Relaxed structures from a DFT study of HCHO adsorbed on Si-terminated CoSi2(111)

They can include metastable forms and reference structures, such as a clean host or a free molecule. Learned potentials proposed many of the starting structures, and made any amorphous part.

A slab (CCo36H2OSi72), relaxed in rev-vdW-DF2 with the first 54 atoms held:
112
Lattice="11.3475 0 0 -5.6737 9.8272 0 0 0 27.5" pbc="T T F"
Si 0 2.184 6
Si 3.783 2.184 6
Si 7.565 2.184 6
Si -1.891 5.46 6
Si 1.891 5.46 6
Si 5.674 5.46 6
Si -3.782 8.735 6
Si 0 8.735 6
Si 3.783 8.735 6
Co 1.891 1.092 6.772
Co 5.674 1.092 6.772
Co 9.456 1.092 6.772
Co 0 4.368 6.772
Co 3.783 4.368 6.772
Co 7.565 4.368 6.772
Co -1.891 7.643 6.772
Co 1.891 7.643 6.772
Co 5.674 7.643 6.772
Si 0 0 7.544
Si 3.783 0 7.544
Si 7.565 0 7.544
Si -1.891 3.276 7.544
Si 1.891 3.276 7.544
Si 5.674 3.276 7.544
Si -3.783 6.552 7.544
Si 0 6.552 7.544
Si 3.783 6.552 7.544
Si 1.891 1.092 9.088
Si 5.674 1.092 9.088
Si 9.456 1.092 9.088
Si 0 4.368 9.088
Si 3.783 4.368 9.088
Si 7.565 4.368 9.088
Si -1.891 7.643 9.088
Si 1.891 7.643 9.088
Si 5.674 7.643 9.088
Co 0 0 9.861
Co 3.783 0 9.861
Co 7.565 0 9.861
Co -1.891 3.276 9.861
Co 1.891 3.276 9.861
Co 5.674 3.276 9.861
Co -3.783 6.552 9.861
Co 0 6.552 9.861
Co 3.783 6.552 9.861
Si 0 2.184 10.633
Si 3.783 2.184 10.633
Si 7.565 2.184 10.633
Si -1.891 5.46 10.633
Si 1.891 5.46 10.633
Si 5.674 5.46 10.633
Si -3.782 8.735 10.633
Si 0 8.735 10.633
Si 3.783 8.735 10.633
Si -1.861 3.27 12.195
Si 1.923 3.256 12.187
Si 5.705 3.258 12.19
Si -3.747 6.536 12.193
Si 0.025 6.537 12.181
Si 3.815 6.533 12.187
Si -5.633 9.804 12.191
Si -1.86 9.804 12.193
Si 1.911 9.804 12.195
Co 0.03 2.164 12.93
Co 3.811 2.166 12.933
Co 7.591 2.169 12.94
Co 1.921 5.442 12.934
Co 5.703 5.443 12.933
Co -3.745 8.714 12.945
Co 3.814 8.719 12.93
Co -1.866 5.458 12.962
Co 0.014 8.713 12.962
Si 1.919 1.075 13.706
Si 5.695 1.077 13.713
Si 9.478 1.079 13.695
Si 0.024 4.36 13.678
Si 3.809 4.352 13.698
Si 7.588 4.356 13.713
Si 1.91 7.626 13.678
Si 5.702 7.628 13.705
Si -1.869 7.63 13.778
Si 0.026 2.156 15.238
Si 3.804 2.184 15.238
Si 1.935 5.434 15.248
Si 5.684 5.441 15.237
Si 3.819 8.727 15.238
Si 7.583 2.173 15.259
Si -1.861 5.47 15.289
Si -3.741 8.711 15.261
Si 0.006 8.703 15.29
Co 1.909 1.075 16.011
Co 5.689 1.076 16.021
Co 9.48 1.078 15.995
Co 0.028 4.346 15.955
Co 3.813 4.35 16.006
Co 7.586 4.362 16.021
Co 1.925 7.631 15.955
Co 5.697 7.637 16.011
Co -1.871 7.63 16.201
Si 3.788 0.047 16.658
Si -1.866 3.256 16.655
Si 1.909 3.262 16.678
Si 5.691 3.265 16.701
Si 0.081 6.506 16.729
Si 3.803 6.543 16.678
Si 7.525 6.522 16.657
Si -5.667 9.823 16.692
Si 1.921 9.816 16.655
C -1.433 7.361 18.244
O -0.176 6.653 18.373
H -2.214 6.769 18.748
H -1.339 8.329 18.762

A slab (CCo36H2OSi72), relaxed in rev-vdW-DF2 with the first 54 atoms held:
112
Lattice="11.3475 0 0 -5.6737 9.8272 0 0 0 27.5" pbc="T T F"
Si 0 2.184 6
Si 3.783 2.184 6
Si 7.565 2.184 6
Si -1.891 5.46 6
Si 1.891 5.46 6
Si 5.674 5.46 6
Si -3.782 8.735 6
Si 0 8.735 6
Si 3.783 8.735 6
Co 1.891 1.092 6.772
Co 5.674 1.092 6.772
Co 9.456 1.092 6.772
Co 0 4.368 6.772
Co 3.783 4.368 6.772
Co 7.565 4.368 6.772
Co -1.891 7.643 6.772
Co 1.891 7.643 6.772
Co 5.674 7.643 6.772
Si 0 0 7.544
Si 3.783 0 7.544
Si 7.565 0 7.544
Si -1.891 3.276 7.544
Si 1.891 3.276 7.544
Si 5.674 3.276 7.544
Si -3.783 6.552 7.544
Si 0 6.552 7.544
Si 3.783 6.552 7.544
Si 1.891 1.092 9.088
Si 5.674 1.092 9.088
Si 9.456 1.092 9.088
Si 0 4.368 9.088
Si 3.783 4.368 9.088
Si 7.565 4.368 9.088
Si -1.891 7.643 9.088
Si 1.891 7.643 9.088
Si 5.674 7.643 9.088
Co 0 0 9.861
Co 3.783 0 9.861
Co 7.565 0 9.861
Co -1.891 3.276 9.861
Co 1.891 3.276 9.861
Co 5.674 3.276 9.861
Co -3.783 6.552 9.861
Co 0 6.552 9.861
Co 3.783 6.552 9.861
Si 0 2.184 10.633
Si 3.783 2.184 10.633
Si 7.565 2.184 10.633
Si -1.891 5.46 10.633
Si 1.891 5.46 10.633
Si 5.674 5.46 10.633
Si -3.782 8.735 10.633
Si 0 8.735 10.633
Si 3.783 8.735 10.633
Si -1.861 3.256 12.187
Si 1.916 3.252 12.192
Si 5.707 3.269 12.191
Si -3.749 6.533 12.193
Si 0.035 6.532 12.19
Si 3.822 6.528 12.198
Si -5.648 9.804 12.182
Si -1.862 9.811 12.19
Si 1.929 9.813 12.195
Co 0.019 2.163 12.946
Co 3.815 2.175 12.931
Co 7.589 2.18 12.935
Co -1.859 5.439 12.937
Co 1.922 5.437 12.939
Co -3.758 8.718 12.941
Co 0.029 8.721 12.933
Co 3.815 8.708 12.948
Co 5.714 5.448 12.953
Si 1.914 1.083 13.683
Si 5.699 1.082 13.703
Si 9.467 1.071 13.708
Si 0.024 4.348 13.712
Si 3.815 4.361 13.716
Si 7.6 4.358 13.737
Si -1.869 7.628 13.701
Si 1.916 7.625 13.708
Si 5.7 7.639 13.736
Si 0.005 2.141 15.25
Si 3.819 2.183 15.241
Si 7.568 2.201 15.236
Si -1.857 5.474 15.238
Si 0.013 8.709 15.238
Si 1.915 5.427 15.255
Si 5.74 5.471 15.276
Si -3.738 8.717 15.258
Si 3.814 8.736 15.276
Co 1.937 1.081 15.964
Co 5.693 1.095 16.011
Co 9.379 1.057 15.991
Co 0.017 4.324 16.021
Co 3.834 4.372 16.019
Co -1.859 7.632 16.009
Co 1.92 7.601 16.013
Co 7.64 4.335 16.068
Co 5.709 7.68 16.054
Si 1.814 9.747 16.634
Si 1.938 3.267 16.653
Si 5.697 3.278 16.7
Si -3.761 6.544 16.715
Si 0.023 6.522 16.685
Si 3.818 6.543 16.688
Si -1.867 9.826 16.685
Si 0.042 0.052 16.784
Si -1.814 3.321 16.834
O 9.547 1.891 17.858
C 10.66 1.063 18.336
H 0.089 1.704 18.783
H 10.235 0.394 19.099

A slab (CCo36H2OSi72), relaxed in rev-vdW-DF2 with the first 54 atoms held:
112
Lattice="11.3475 0 0 -5.6737 9.8272 0 0 0 27.5" pbc="T T F"
Si 0 2.184 6
Si 3.783 2.184 6
Si 7.565 2.184 6
Si -1.891 5.46 6
Si 1.891 5.46 6
Si 5.674 5.46 6
Si -3.782 8.735 6
Si 0 8.735 6
Si 3.783 8.735 6
Co 1.891 1.092 6.772
Co 5.674 1.092 6.772
Co 9.456 1.092 6.772
Co 0 4.368 6.772
Co 3.783 4.368 6.772
Co 7.565 4.368 6.772
Co -1.891 7.643 6.772
Co 1.891 7.643 6.772
Co 5.674 7.643 6.772
Si 0 0 7.544
Si 3.783 0 7.544
Si 7.565 0 7.544
Si -1.891 3.276 7.544
Si 1.891 3.276 7.544
Si 5.674 3.276 7.544
Si -3.783 6.552 7.544
Si 0 6.552 7.544
Si 3.783 6.552 7.544
Si 1.891 1.092 9.088
Si 5.674 1.092 9.088
Si 9.456 1.092 9.088
Si 0 4.368 9.088
Si 3.783 4.368 9.088
Si 7.565 4.368 9.088
Si -1.891 7.643 9.088
Si 1.891 7.643 9.088
Si 5.674 7.643 9.088
Co 0 0 9.861
Co 3.783 0 9.861
Co 7.565 0 9.861
Co -1.891 3.276 9.861
Co 1.891 3.276 9.861
Co 5.674 3.276 9.861
Co -3.783 6.552 9.861
Co 0 6.552 9.861
Co 3.783 6.552 9.861
Si 0 2.184 10.633
Si 3.783 2.184 10.633
Si 7.565 2.184 10.633
Si -1.891 5.46 10.633
Si 1.891 5.46 10.633
Si 5.674 5.46 10.633
Si -3.782 8.735 10.633
Si 0 8.735 10.633
Si 3.783 8.735 10.633
Si -1.86 3.268 12.192
Si 1.931 3.253 12.191
Si 5.707 3.256 12.188
Si -3.752 6.533 12.192
Si 0.025 6.527 12.198
Si 3.813 6.53 12.191
Si -5.638 9.81 12.188
Si -1.857 9.808 12.183
Si 1.917 9.81 12.196
Co 0.028 2.174 12.93
Co 3.821 2.166 12.949
Co 7.599 2.177 12.933
Co 1.92 5.437 12.941
Co 5.7 5.438 12.937
Co -3.75 8.718 12.943
Co 0.024 8.709 12.946
Co 3.813 8.719 12.931
Co -1.873 5.447 12.952
Si 1.918 1.082 13.687
Si 5.711 1.07 13.708
Si 9.481 1.081 13.701
Si 3.808 4.348 13.715
Si 0.016 4.36 13.716
Si 7.58 4.356 13.736
Si -1.869 7.638 13.735
Si 1.913 7.626 13.706
Si 5.699 7.627 13.702
Si 0.019 2.182 15.242
Si 7.614 2.198 15.235
Si 5.688 5.472 15.239
Si 3.821 8.71 15.236
Si 3.827 2.142 15.252
Si 1.922 5.428 15.257
Si -1.904 5.469 15.275
Si -3.775 8.716 15.262
Si 0.022 8.735 15.275
Co 1.896 1.078 15.967
Co 5.796 1.057 15.991
Co 9.489 1.095 16.007
Co 3.816 4.323 16.024
Co 0 4.37 16.018
Co 1.912 7.601 16.008
Co 5.69 7.631 16.011
Co 7.54 4.335 16.066
Co -1.874 7.678 16.054
Si 2.01 9.749 16.628
Si -1.875 3.279 16.694
Si 1.886 3.264 16.662
Si -3.765 6.545 16.714
Si 0.005 6.541 16.687
Si 3.798 6.52 16.685
Si -5.656 9.823 16.686
Si 3.779 0.049 16.791
Si 5.642 3.318 16.837
O 5.632 1.886 17.859
C 4.524 1.052 18.34
H 3.753 1.69 18.8
H 4.958 0.38 19.096

A slab (CCo36H2OSi72), relaxed in rev-vdW-DF2 with the first 54 atoms held:
112
Lattice="11.3475 0 0 -5.6737 9.8272 0 0 0 27.5" pbc="T T F"
Si 0 2.184 6
Si 3.783 2.184 6
Si 7.565 2.184 6
Si -1.891 5.46 6
Si 1.891 5.46 6
Si 5.674 5.46 6
Si -3.782 8.735 6
Si 0 8.735 6
Si 3.783 8.735 6
Co 1.891 1.092 6.772
Co 5.674 1.092 6.772
Co 9.456 1.092 6.772
Co 0 4.368 6.772
Co 3.783 4.368 6.772
Co 7.565 4.368 6.772
Co -1.891 7.643 6.772
Co 1.891 7.643 6.772
Co 5.674 7.643 6.772
Si 0 0 7.544
Si 3.783 0 7.544
Si 7.565 0 7.544
Si -1.891 3.276 7.544
Si 1.891 3.276 7.544
Si 5.674 3.276 7.544
Si -3.783 6.552 7.544
Si 0 6.552 7.544
Si 3.783 6.552 7.544
Si 1.891 1.092 9.088
Si 5.674 1.092 9.088
Si 9.456 1.092 9.088
Si 0 4.368 9.088
Si 3.783 4.368 9.088
Si 7.565 4.368 9.088
Si -1.891 7.643 9.088
Si 1.891 7.643 9.088
Si 5.674 7.643 9.088
Co 0 0 9.861
Co 3.783 0 9.861
Co 7.565 0 9.861
Co -1.891 3.276 9.861
Co 1.891 3.276 9.861
Co 5.674 3.276 9.861
Co -3.783 6.552 9.861
Co 0 6.552 9.861
Co 3.783 6.552 9.861
Si 0 2.184 10.633
Si 3.783 2.184 10.633
Si 7.565 2.184 10.633
Si -1.891 5.46 10.633
Si 1.891 5.46 10.633
Si 5.674 5.46 10.633
Si -3.782 8.735 10.633
Si 0 8.735 10.633
Si 3.783 8.735 10.633
Si 1.9 3.246 12.169
Si -1.86 3.253 12.194
Si 5.713 3.251 12.184
Si 0.013 6.544 12.184
Si -3.742 6.552 12.191
Si 3.814 6.562 12.168
Si -5.646 9.811 12.197
Si -1.876 9.801 12.198
Si 1.919 9.807 12.192
Co -1.867 5.447 12.936
Co 1.897 5.46 12.911
Co 5.718 5.464 12.928
Co 0.02 8.718 12.949
Co 0.026 2.164 12.966
Co 3.799 2.16 12.961
Co 7.591 2.164 12.952
Co -3.773 8.722 12.964
Co 3.809 8.726 12.956
Si 3.793 4.381 13.492
Si 5.696 1.069 13.705
Si 9.481 1.076 13.723
Si 0.023 4.36 13.687
Si 7.595 4.356 13.695
Si -1.882 7.633 13.72
Si 1.913 7.625 13.697
Si 1.904 1.075 13.752
Si 5.682 7.631 13.754
Si -1.855 5.443 15.249
Si 1.942 5.412 15.221
Si 3.79 2.07 15.294
Si 7.604 2.147 15.267
Si 0.026 2.157 15.296
Si 5.757 5.465 15.253
Si -3.809 8.719 15.292
Si 0.023 8.689 15.264
Si 3.803 8.721 15.275
Co 3.9 4.276 15.664
Co 5.705 1.029 16.014
Co 9.48 1.071 16.033
Co 0.047 4.345 15.976
Co 7.623 4.352 16
Co -1.898 7.624 16.023
Co 1.94 7.587 15.991
Co 1.894 1.094 16.087
Co 5.62 7.585 16.098
Si 5.733 3.234 16.566
Si 0.003 6.535 16.647
Si -1.851 3.272 16.683
Si 7.569 6.535 16.715
Si -1.885 9.791 16.714
Si 1.91 9.776 16.685
Si 5.689 9.79 16.741
Si 2.014 3.369 16.756
Si 3.741 6.319 16.794
O 3.303 5.563 18.243
C 2.697 4.264 18.41
H 3.448 3.574 18.832
H 1.874 4.381 19.133
